Relaxed structures from a DFT study of As on Ga's site at the Ga core of the Frank partial of vacancy type in GaAs (F-43m)

They can include metastable forms and reference structures, such as a clean host or a free molecule. Learned potentials proposed many of the starting structures, and made any amorphous part.

The defect in the dipole's cell (As309Ga307, charge -1, net moment 1 μB), relaxed in r2SCAN:
616
Lattice="21.3215 -21.2769 -1.8854 20.0624 21.2769 1.9412 0 0 16.0337" pbc="T T T"
As 23.975 -11.86 0.049
Ga 26.294 -11.013 0.029
As 26.3 -8.549 0.031
Ga 21.704 -7.741 0.05
Ga 28.541 -7.531 0.018
Ga 7.861 -6.642 0.045
Ga 35.264 -6.248 0.048
As 21.714 -5.297 0.048
As 28.466 -5.101 0.02
Ga 24.014 -4.514 0.039
As 7.91 -4.171 0.032
Ga 10.273 -3.616 -0.033
Ga 3.35 -2.957 0.032
As 24.188 -2.089 0.031
Ga 26.522 -1.257 0.031
As 3.501 -0.471 0.043
As 19.114 -18.337 0.095
Ga 21.497 -17.574 0.096
As 21.589 -15.109 0.073
Ga 23.945 -14.325 0.06
Ga 16.953 -14.088 0.079
As 17.005 -11.624 0.071
Ga 19.35 -10.938 0.064
Ga 12.427 -10.4 0.081
As 19.381 -8.489 0.06
As 12.442 -7.945 0.09
As 33.079 -7.486 0.051
Ga 14.81 -7.385 0.058
As 14.843 -4.954 0.058
Ga 17.19 -4.324 0.062
Ga 30.583 -3.909 0.076
As 35.262 -3.716 0.052
Ga 37.627 -2.842 0.057
As 17.248 -1.906 0.081
Ga 19.568 -1.175 0.054
Ga 12.698 -0.592 0.09
As 37.729 -0.345 0.051
Ga 14.956 2.118 0.212
As 12.6 1.74 0.867
Ga 9.473 7.57 1.785
As 7.36 6.186 1.937
As 14.096 7.655 1.923
As 9.53 10.027 1.873
Ga 11.693 11.309 1.921
Ga 27.46 -14.282 2.033
As 27.473 -11.78 2.038
Ga 29.683 -10.611 2.008
As 29.753 -8.15 2.029
Ga 25.144 -7.758 2.04
As 25.132 -5.314 2.047
As 4.503 -3.838 2.033
Ga 6.89 -3.166 2.034
As 20.695 -2.014 2.045
Ga 23.014 -1.26 2.021
As 7.173 -0.652 2.022
As 34.1 -0.305 2.042
Ga 4.815 0.319 2.021
As 23 1.171 2.037
Ga 25.319 1.929 2.04
As 4.97 2.821 2.01
As 32.18 3.51 2.044
Ga 7.376 3.61 2.017
Ga 34.559 4.053 2.035
As 25.317 4.341 2.019
As 18.541 4.524 2.039
Ga 27.671 4.888 2.012
Ga 20.833 5.298 2.02
As 34.661 6.536 2.019
As 27.732 7.332 2.003
As 20.849 7.739 1.991
Ga 30.101 7.87 2.021
Ga 23.166 8.471 1.994
Ga 16.341 8.586 1.962
As 30.121 10.326 2.006
As 23.189 10.917 1.982
As 16.307 11.028 1.95
Ga 25.53 11.592 1.989
Ga 18.613 11.867 1.965
As 25.561 14.043 1.979
As 18.634 14.324 1.957
Ga 20.974 15.104 1.968
As 21.042 17.564 1.96
As 22.684 -18.405 2.104
Ga 17.941 -17.488 2.098
As 25.12 -15.143 2.067
As 18.064 -15.008 2.082
Ga 20.424 -14.273 2.078
As 20.478 -11.81 2.067
As 13.543 -11.334 2.074
Ga 22.813 -11.039 2.055
Ga 15.895 -10.713 2.074
As 22.836 -8.584 2.052
As 15.918 -8.263 2.073
As 8.953 -7.567 2.058
Ga 18.266 -7.618 2.065
Ga 11.303 -6.962 2.064
Ga 31.898 -6.812 2.062
As 18.29 -5.183 2.066
As 11.318 -4.478 2.068
Ga 20.605 -4.449 2.053
Ga 27.377 -4.358 2.077
As 31.893 -4.323 2.081
Ga 13.726 -4.112 2.063
Ga 34.04 -2.938 2.052
As 27.658 -1.953 2.125
As 13.699 -1.717 2.068
Ga 16.077 -1.074 2.068
Ga 38.961 0.458 2.055
Ga 31.94 1.028 2.055
As 16.257 1.318 2.086
Ga 18.527 2.093 2.052
Ga 13.997 5.261 2.124
As 11.572 4.745 2.533
As 12.746 1.5 3.382
As 10.85 6.882 3.661
Ga 29.535 -1.698 3.857
Ga 12.902 8.27 3.909
As 12.899 10.7 3.934
As 15.142 14.256 3.943
As 17.497 17.602 3.949
Ga 26.275 -11.032 4.045
As 26.28 -8.576 4.045
As 12.441 -7.937 4.045
Ga 28.514 -7.577 4.034
As 28.51 -5.188 4.047
Ga 3.351 -2.962 4.03
Ga 19.545 -1.166 4.032
As 3.506 -0.477 4.001
Ga 1.168 0.397 3.997
As 30.556 0.487 4.028
Ga 35.369 0.511 4.038
Ga 21.865 2.013 4.038
Ga 15.043 2.113 4.023
As 8.555 2.615 4.044
As 35.625 3.049 4.038
Ga 3.751 3.656 3.996
As 21.92 4.449 4.03
Ga 24.232 5.181 4.035
Ga 17.436 5.346 4.042
As 31.208 6.936 4.028
Ga 33.571 7.482 4.026
As 24.275 7.613 3.999
As 17.441 7.78 3.986
Ga 26.618 8.255 3.987
Ga 19.739 8.584 3.996
As 26.643 10.694 3.988
As 19.748 11.034 3.976
Ga 29.013 11.248 4.007
Ga 15.132 11.777 3.953
Ga 22.076 11.792 3.983
As 22.118 14.25 3.974
Ga 24.472 14.963 3.984
Ga 17.462 15.133 3.958
Ga 19.867 18.4 3.959
As 19.977 20.878 3.951
As 19.112 -18.343 4.105
Ga 21.496 -17.581 4.108
As 21.582 -15.117 4.085
Ga 23.937 -14.337 4.074
Ga 16.939 -14.108 4.083
As 23.961 -11.873 4.061
As 16.995 -11.643 4.075
Ga 19.341 -10.95 4.071
Ga 12.43 -10.392 4.061
As 19.372 -8.502 4.067
Ga 21.694 -7.754 4.058
As 33.087 -7.485 4.059
Ga 14.805 -7.369 4.082
Ga 7.853 -6.636 4.06
Ga 35.277 -6.26 4.064
As 21.695 -5.313 4.058
As 14.829 -4.932 4.09
Ga 23.993 -4.537 4.053
Ga 17.18 -4.324 4.069
As 7.895 -4.162 4.063
Ga 30.559 -3.855 4.067
As 35.28 -3.735 4.057
Ga 37.635 -2.85 4.068
As 24.043 -2.108 4.068
As 17.233 -1.905 4.052
Ga 26.319 -1.287 4.052
Ga 12.704 -0.786 4.129
As 37.722 -0.352 4.058
Ga 8.247 0.113 4.147
As 26.391 1.11 4.056
As 19.56 1.265 4.082
As 28.739 4.087 4.051
As 15.172 4.506 4.085
Ga 31.123 4.475 4.059
Ga 10.263 -3.64 4.175
Ga 11.029 3.092 4.248
As 10.349 -1.221 4.813
Ga 28.615 1.786 4.802
Ga 9.559 7.334 5.784
As 9.597 9.88 5.826
As 7.349 6.15 5.899
As 13.998 7.524 5.945
Ga 11.691 11.302 5.935
Ga 27.495 -14.307 6.046
As 27.49 -11.803 6.034
Ga 29.72 -10.668 5.956
As 29.781 -8.196 6
Ga 25.144 -7.751 6.047
Ga 31.895 -6.775 6.045
As 25.148 -5.305 6.048
Ga 27.41 -4.357 6.041
As 4.466 -3.854 6.043
As 27.743 -1.94 6.034
Ga 22.898 -1.259 6.039
Ga 4.669 0.34 6.03
As 22.934 1.169 6.043
Ga 25.224 1.901 6.034
As 4.954 2.823 5.998
As 32.152 3.389 6.042
Ga 7.377 3.603 6.016
Ga 34.521 4.013 6.039
As 25.339 4.332 6.027
Ga 27.672 5.037 6.028
Ga 20.817 5.288 6.037
As 34.645 6.505 6.029
As 27.712 7.439 6.016
As 20.86 7.732 5.997
Ga 30.105 7.874 6.026
Ga 16.254 8.518 5.981
Ga 23.174 8.474 6.002
As 30.127 10.331 6.013
As 23.189 10.917 5.99
As 16.282 10.983 5.965
Ga 25.534 11.574 5.998
Ga 18.592 11.844 5.977
As 25.56 14.031 5.992
As 18.623 14.307 5.966
Ga 20.967 15.094 5.974
As 21.04 17.557 5.964
As 22.697 -18.405 6.114
Ga 17.935 -17.489 6.104
As 25.139 -15.146 6.074
As 18.058 -15.009 6.09
Ga 20.418 -14.274 6.086
As 20.474 -11.812 6.076
As 13.528 -11.32 6.077
Ga 22.809 -11.038 6.065
Ga 15.888 -10.733 6.078
As 22.835 -8.582 6.061
As 15.913 -8.288 6.074
As 8.967 -7.572 6.061
Ga 18.256 -7.63 6.071
Ga 11.351 -7.091 6.076
As 18.272 -5.196 6.071
As 11.403 -4.663 6.082
Ga 20.583 -4.461 6.058
As 31.895 -4.267 6.062
Ga 13.738 -4.009 6.097
Ga 6.832 -3.167 6.065
Ga 34.076 -2.952 6.066
As 20.602 -2.027 6.057
As 13.849 -1.565 6.136
Ga 16.198 -1.032 6.077
As 6.925 -0.636 6.083
As 34.135 -0.342 6.052
Ga 38.967 0.452 6.062
Ga 31.92 0.835 6.055
As 16.057 1.37 6.129
Ga 18.392 2.108 6.074
As 18.513 4.536 6.066
Ga 13.902 5.074 6.075
As 12.108 3.435 6.383
As 10.381 -1.186 7.34
Ga 28.603 1.783 7.281
As 10.704 6.867 7.842
Ga 12.832 8.202 7.943
As 12.875 10.665 7.949
Ga 26.287 -11.035 8.04
As 26.289 -8.581 8.042
Ga 28.539 -7.616 8.011
As 28.524 -5.217 8.018
Ga 23.983 -4.538 8.039
As 7.911 -4.171 8.049
Ga 30.552 -3.853 8.048
Ga 10.274 -3.616 7.984
Ga 3.351 -2.958 8.049
As 24.024 -2.11 8.014
Ga 26.301 -1.297 7.994
Ga 8.334 0.209 7.962
Ga 1.17 0.398 8.034
As 26.379 1.103 8.014
As 19.565 1.26 8.049
As 8.586 2.824 8.044
As 35.619 3.043 8.042
Ga 3.772 3.655 8.004
As 28.731 4.088 8.015
As 21.925 4.45 8.039
Ga 31.12 4.446 8.033
Ga 24.233 5.185 8.015
As 31.205 6.916 8.025
Ga 33.561 7.489 8.024
As 24.271 7.616 8.014
As 17.451 7.781 7.983
Ga 26.613 8.256 8.038
Ga 19.747 8.581 7.993
As 26.639 10.694 8.015
As 19.75 11.03 7.983
Ga 29.006 11.249 8.01
Ga 15.111 11.761 7.962
Ga 22.075 11.787 7.993
As 15.14 14.246 7.961
As 22.108 14.243 7.983
Ga 24.458 14.951 7.99
Ga 17.461 15.129 7.969
As 17.504 17.6 7.961
Ga 19.877 18.402 7.968
As 20.002 20.88 7.958
As 19.115 -18.338 8.106
Ga 21.497 -17.576 8.109
As 21.586 -15.113 8.088
Ga 23.941 -14.333 8.074
Ga 16.941 -14.103 8.094
As 23.969 -11.872 8.063
As 16.994 -11.637 8.086
Ga 19.34 -10.949 8.079
Ga 12.425 -10.402 8.093
As 19.368 -8.501 8.075
As 12.438 -7.947 8.105
Ga 21.689 -7.755 8.063
Ga 14.806 -7.389 8.074
As 33.06 -7.434 8.07
Ga 7.861 -6.641 8.062
Ga 35.271 -6.252 8.079
As 21.687 -5.314 8.059
As 14.836 -4.958 8.075
Ga 17.18 -4.327 8.079
As 35.279 -3.73 8.084
Ga 37.638 -2.85 8.079
As 17.222 -1.909 8.102
Ga 19.531 -1.17 8.08
Ga 12.702 -0.593 8.109
As 3.504 -0.472 8.059
As 37.72 -0.353 8.068
As 30.535 0.472 8.07
Ga 35.365 0.509 8.061
Ga 21.867 2.014 8.052
As 15.118 4.517 8.116
Ga 17.394 5.349 8.078
Ga 29.484 -1.702 8.159
Ga 14.959 2.113 8.23
Ga 10.73 4.36 8.158
As 12.601 1.739 8.884
Ga 9.474 7.572 9.805
As 27.629 -1.974 9.923
As 14.101 7.648 9.939
As 9.534 10.031 9.895
Ga 11.681 11.347 9.94
Ga 29.684 -10.617 10.033
As 29.754 -8.154 10.044
Ga 25.14 -7.764 10.045
As 25.128 -5.322 10.037
Ga 27.377 -4.38 9.982
Ga 22.967 -1.254 10.041
As 7.175 -0.652 10.039
Ga 4.816 0.319 10.038
Ga 25.315 1.936 10.031
As 4.97 2.821 10.027
Ga 7.376 3.611 10.034
Ga 34.532 4.027 10.04
As 25.309 4.347 10.034
Ga 27.66 4.896 10.047
Ga 20.833 5.299 10.044
As 7.361 6.187 9.955
As 34.645 6.516 10.028
As 27.729 7.338 10.026
As 20.849 7.74 10.011
Ga 30.1 7.868 10.019
Ga 23.165 8.472 10.017
Ga 16.342 8.586 9.982
As 30.119 10.324 10.014
As 23.188 10.918 10.002
As 16.308 11.029 9.972
Ga 25.529 11.592 10.01
Ga 18.615 11.866 9.984
As 25.561 14.044 9.998
As 18.635 14.323 9.978
Ga 20.975 15.103 9.986
As 21.043 17.563 9.979
As 22.683 -18.404 10.119
Ga 17.953 -17.474 10.108
As 25.12 -15.144 10.082
As 18.071 -14.998 10.097
Ga 20.429 -14.269 10.093
Ga 27.46 -14.284 10.051
As 20.479 -11.808 10.082
As 27.472 -11.783 10.054
As 13.545 -11.329 10.087
Ga 22.814 -11.04 10.069
Ga 15.897 -10.71 10.089
As 22.833 -8.587 10.063
As 15.917 -8.261 10.089
As 8.954 -7.569 10.073
Ga 18.264 -7.619 10.081
Ga 11.303 -6.963 10.081
Ga 31.869 -6.756 10.08
As 18.283 -5.184 10.083
As 11.318 -4.479 10.086
Ga 20.596 -4.451 10.067
As 31.859 -4.213 10.088
Ga 13.726 -4.113 10.082
As 4.503 -3.838 10.051
Ga 6.891 -3.166 10.052
Ga 34.065 -2.92 10.09
As 20.662 -2.016 10.066
As 13.7 -1.718 10.091
Ga 16.078 -1.076 10.1
As 34.101 -0.301 10.069
Ga 38.968 0.456 10.066
Ga 31.876 0.927 10.096
As 22.994 1.176 10.051
As 16.257 1.315 10.108
Ga 18.526 2.092 10.077
As 32.152 3.438 10.057
As 18.542 4.523 10.06
Ga 13.999 5.255 10.142
As 11.572 4.745 10.55
As 12.746 1.499 11.4
As 10.851 6.882 11.679
Ga 12.902 8.271 11.918
As 12.9 10.701 11.934
Ga 28.508 -7.54 12.027
As 33.085 -7.491 12.049
As 28.485 -5.135 12.012
Ga 24.003 -4.522 12.041
Ga 3.351 -2.96 12.047
As 24.11 -2.094 12.02
Ga 26.409 -1.267 11.968
As 3.506 -0.476 12.017
Ga 1.169 0.399 12.013
As 26.416 1.123 12.037
Ga 15.043 2.11 12.044
As 35.641 3.079 12.042
Ga 3.75 3.655 12.012
Ga 31.132 4.509 12.039
As 31.209 6.96 12.028
Ga 33.577 7.488 12.034
As 24.278 7.608 12.02
As 17.442 7.78 12.005
Ga 26.621 8.25 12.013
Ga 19.74 8.584 12.016
As 26.644 10.691 12.009
As 19.75 11.034 11.995
Ga 29.013 11.247 12.018
Ga 15.132 11.782 11.975
Ga 22.077 11.793 12.003
As 15.14 14.261 11.975
As 22.119 14.251 11.993
Ga 24.472 14.964 12.003
Ga 17.461 15.134 11.979
As 17.498 17.603 11.975
Ga 19.868 18.4 11.979
As 19.982 20.877 11.963
As 19.114 -18.334 12.12
Ga 21.498 -17.577 12.124
As 21.585 -15.113 12.101
Ga 23.94 -14.334 12.09
Ga 16.966 -14.078 12.101
As 23.963 -11.869 12.077
As 17.01 -11.619 12.092
Ga 26.276 -11.024 12.057
Ga 19.355 -10.935 12.088
Ga 12.433 -10.39 12.078
As 26.281 -8.565 12.055
As 19.381 -8.488 12.083
As 12.443 -7.935 12.062
Ga 21.704 -7.744 12.07
Ga 14.808 -7.367 12.1
Ga 7.854 -6.638 12.078
Ga 35.264 -6.233 12.089
As 21.705 -5.303 12.066
As 14.833 -4.93 12.109
Ga 17.185 -4.322 12.091
As 7.896 -4.164 12.081
Ga 30.563 -3.855 12.112
As 35.251 -3.704 12.115
Ga 37.617 -2.844 12.085
As 17.246 -1.904 12.084
Ga 19.565 -1.169 12.075
Ga 12.704 -0.785 12.15
As 37.738 -0.346 12.066
Ga 35.407 0.552 12.054
As 19.567 1.263 12.105
Ga 21.873 2.008 12.06
As 8.554 2.615 12.062
As 28.761 4.064 12.064
As 21.924 4.445 12.053
As 15.174 4.503 12.104
Ga 24.236 5.173 12.059
Ga 17.437 5.346 12.062
Ga 10.263 -3.641 12.192
Ga 8.246 0.113 12.164
As 30.611 0.412 12.155
Ga 11.028 3.092 12.264
As 10.348 -1.222 12.831
Ga 28.656 1.742 12.79
Ga 30.016 -1.701 13.301
Ga 9.558 7.331 13.804
As 7.347 6.151 13.918
As 9.592 9.88 13.853
Ga 11.691 11.292 13.93
Ga 29.697 -10.669 13.978
As 29.724 -8.196 14.021
Ga 27.36 -4.376 14.013
As 27.612 -1.97 13.956
As 34.173 -0.252 14.041
Ga 4.667 0.34 14.047
Ga 25.249 1.879 14.037
As 4.952 2.823 14.016
Ga 7.375 3.603 14.034
As 32.209 3.567 14.046
As 25.357 4.315 14.044
As 34.675 6.553 14.045
As 27.721 7.413 14.035
As 13.998 7.524 13.954
As 20.862 7.73 14.016
Ga 30.106 7.883 14.036
Ga 16.253 8.519 13.998
Ga 23.176 8.47 14.021
As 30.128 10.336 14.027
As 23.19 10.914 14.009
As 16.283 10.982 13.982
Ga 25.535 11.574 14.016
Ga 18.593 11.846 13.995
As 25.56 14.031 14.009
As 18.624 14.309 13.985
Ga 20.967 15.096 13.992
As 21.04 17.559 13.983
As 22.694 -18.403 14.133
Ga 17.945 -17.478 14.123
As 25.136 -15.145 14.092
As 18.068 -14.998 14.109
Ga 20.425 -14.268 14.104
Ga 27.491 -14.308 14.065
As 20.479 -11.806 14.094
As 27.478 -11.802 14.052
As 13.537 -11.305 14.097
Ga 22.812 -11.035 14.082
Ga 15.899 -10.719 14.097
As 22.834 -8.581 14.077
As 15.923 -8.276 14.093
Ga 25.14 -7.757 14.061
As 8.968 -7.575 14.08
Ga 18.268 -7.619 14.09
Ga 11.353 -7.091 14.094
Ga 31.872 -6.924 14.056
As 25.117 -5.316 14.055
As 18.291 -5.186 14.09
As 11.405 -4.663 14.1
Ga 20.607 -4.453 14.076
As 31.927 -4.45 14.077
Ga 13.74 -4.008 14.115
As 4.466 -3.853 14.06
Ga 6.832 -3.167 14.082
Ga 33.984 -2.874 14.128
As 20.688 -2.022 14.079
Ga 23.021 -1.276 14.061
Ga 16.202 -1.033 14.101
As 6.923 -0.636 14.1
Ga 38.973 0.459 14.076
Ga 32.025 1.097 14.061
As 22.959 1.155 14.058
As 16.06 1.37 14.149
Ga 18.396 2.107 14.093
Ga 34.586 4.076 14.052
As 18.514 4.534 14.085
Ga 27.698 5.002 14.053
Ga 13.9 5.075 14.088
Ga 20.818 5.286 14.057
As 13.852 -1.564 14.156
As 12.108 3.434 14.397
Ga 28.62 1.726 15.268
As 31.256 -1.702 15.417
As 10.378 -1.186 15.357
As 10.706 6.862 15.859
Ga 8.332 0.209 15.979
As 26.401 1.126 16.048
Ga 3.769 3.655 16.022
As 28.774 4.041 16.034
Ga 24.242 5.17 16.029
As 31.211 6.962 16.049
Ga 33.576 7.507 16.047
As 24.277 7.605 16.029
As 17.45 7.78 15.998
Ga 12.833 8.199 15.951
Ga 26.619 8.25 16.05
Ga 19.746 8.581 16.008
As 12.876 10.661 15.95
As 26.641 10.689 16.03
As 19.75 11.03 15.999
Ga 29.008 11.245 16.031
Ga 15.109 11.763 15.976
Ga 22.075 11.788 16.008
As 15.137 14.25 15.972
As 22.109 14.244 15.999
Ga 24.459 14.953 16.006
Ga 17.458 15.135 15.984
As 17.497 17.607 15.975
Ga 19.872 18.404 15.985
As 20.004 20.883 15.974
Ga 1.166 0.4 16.054
As 30.662 0.537 16.07
Ga 35.383 0.53 16.069
As 19.577 1.257 16.063
Ga 21.882 2.005 16.064
As 8.585 2.823 16.061
As 35.632 3.067 16.065
As 21.932 4.442 16.053
As 15.114 4.521 16.131
Ga 31.143 4.511 16.06
Ga 17.392 5.349 16.093
Ga 10.731 4.354 16.175
